Relaxed crystal structures

PrSmTe3 (Pnma), relaxed in r2SCAN:
{"group": "Pnma", "cell": {"a": 12.31, "b": 4.446, "c": 11.975}, "sites": [["Pr", "4c", 0.1972, 0.25, 0.003], ["Sm", "4c", 0.015, 0.25, 0.3119], ["Te", "4c", 0.1155, 0.25, 0.556], ["Te", "4c", 0.2727, 0.25, 0.3006], ["Te", "4c", 0.4584, 0.25, 0.6264]]}

Sc2O2Se (P63/mmc), relaxed in r2SCAN:
{"group": "P6_3/mmc", "cell": {"a": 3.581, "c": 12.879}, "sites": [["Sc", "4f", "1/3", "2/3", 0.1022], ["O", "4f", "1/3", "2/3", 0.5633], ["Se", "2b", 0, 0, 0.25]]}

Sc2O2Se (P-3m1), relaxed in r2SCAN:
{"group": "P-3m1", "cell": {"a": 3.58, "c": 6.451}, "sites": [["Sc", "2d", "1/3", "2/3", 0.204], ["O", "2d", "1/3", "2/3", 0.8744], ["Se", "1b", 0, 0, 0.5]]}
